Relaxed surfaces of Co5Pt4 (I4/mmm)

Miller indices refer to the conventional cell with roughly a = 7.9 Å, c = 3.8 Å. A slab's termination, or an adsorbate's site, needn't be the most stable one. Unless it was free, the lattice is the bulk crystal's, which may come from another functional.

A (301) slab (20 Co and 16 Pt atoms, net moment 46.9 μB), relaxed in r2SCAN:
36
Lattice="7.8595 0 0 3.9298 6.9158 0 0 0 20.8591" pbc="T T F"
Pt 3.93 5.24 7.135
Pt 1.389 0.685 7.183
Pt 6.47 0.685 7.183
Pt 7.86 3.101 7.181
Co 3.93 0.83 7.29
Co 2.666 2.982 7.325
Co 5.193 2.982 7.325
Co 6.494 5.314 7.253
Co 9.225 5.314 7.253
Co 3.93 3.756 9.241
Pt 7.86 6.155 9.221
Co 2.699 1.548 9.261
Co 5.16 1.548 9.261
Co 5.157 6.029 9.323
Co 10.562 6.029 9.323
Pt 6.444 3.796 9.427
Pt 9.275 3.796 9.427
Pt 7.86 1.409 9.473
Pt 3.93 2.385 11.386
Pt 6.444 6.914 11.432
Pt 9.275 6.914 11.432
Co 2.703 4.68 11.536
Co 5.157 4.68 11.536
Co 7.86 0.038 11.618
Co 6.629 2.246 11.598
Co 9.09 2.246 11.598
Pt 7.86 4.555 11.638
Co 1.263 0.812 13.534
Co 6.596 0.812 13.534
Co 7.86 2.964 13.569
Co 6.494 5.396 13.606
Co 9.225 5.396 13.606
Pt 3.93 0.693 13.678
Pt 2.54 3.109 13.677
Pt 5.319 3.109 13.677
Pt 3.93 5.47 13.724

A (301) slab with O added as an adsorbate (20 Co, 1 O and 16 Pt atoms, net moment 47.5 μB), relaxed in r2SCAN with the first 18 atoms held:
37
Lattice="7.8595 0 0 3.9298 6.9158 0 0 0 20.8591" pbc="T T F"
Pt 1.389 0.685 5.933
Pt 6.47 0.685 5.933
Pt 7.86 3.101 5.931
Pt 3.93 5.24 5.885
Co 3.93 0.83 6.04
Co 6.494 5.314 6.003
Co 9.225 5.314 6.003
Co 2.666 2.982 6.075
Co 5.193 2.982 6.075
Co 2.699 1.548 8.011
Co 5.16 1.548 8.011
Co 3.93 3.756 7.991
Pt 7.86 6.155 7.971
Co 5.157 6.029 8.073
Co 10.562 6.029 8.073
Pt 7.86 1.409 8.223
Pt 6.444 3.796 8.177
Pt 9.275 3.796 8.177
Pt 3.898 2.378 10.117
Pt 5.326 0.011 10.186
Co 5.073 4.694 10.162
Pt 6.418 6.904 10.205
Co 7.838 0.051 10.333
Co 10.518 4.687 10.261
Co 6.636 2.223 10.365
Co 9.075 2.234 10.356
Pt 7.843 4.531 10.391
Pt 3.913 0.727 12.432
Co 1.315 0.82 12.389
Co 6.52 0.76 12.384
Pt 5.278 3.144 12.362
Pt 2.54 3.163 12.395
Co 6.536 5.384 12.356
Co 9.19 5.433 12.362
Pt 3.939 5.461 12.394
Co 7.824 3.111 12.468
O 7.825 1.535 13.466

A (301) slab with O added as an adsorbate (20 Co, 1 O and 16 Pt atoms, net moment 47.8 μB), relaxed in r2SCAN with the first 18 atoms held:
37
Lattice="7.8595 0 0 3.9298 6.9158 0 0 0 20.8591" pbc="T T F"
Pt 1.389 0.685 5.933
Pt 6.47 0.685 5.933
Pt 7.86 3.101 5.931
Pt 3.93 5.24 5.885
Co 3.93 0.83 6.04
Co 6.494 5.314 6.003
Co 9.225 5.314 6.003
Co 2.666 2.982 6.075
Co 5.193 2.982 6.075
Co 2.699 1.548 8.011
Co 5.16 1.548 8.011
Co 3.93 3.756 7.991
Pt 7.86 6.155 7.971
Co 5.157 6.029 8.073
Co 10.562 6.029 8.073
Pt 7.86 1.409 8.223
Pt 6.444 3.796 8.177
Pt 9.275 3.796 8.177
Pt 3.93 2.399 10.106
Pt 2.519 -0.001 10.202
Pt 5.342 0 10.202
Pt 7.86 4.555 10.347
Co 2.7 4.694 10.267
Co 5.161 4.693 10.267
Co 7.86 0.055 10.355
Co 6.647 2.259 10.369
Co 9.073 2.259 10.369
Co 1.267 0.838 12.285
Co 6.594 0.838 12.285
Pt 3.93 0.811 12.425
Co 7.86 3.036 12.406
Pt 2.572 3.129 12.398
Pt 5.289 3.129 12.398
Pt 3.931 5.5 12.438
Co 6.513 5.476 12.405
Co 9.208 5.477 12.404
O 7.861 4.658 13.41
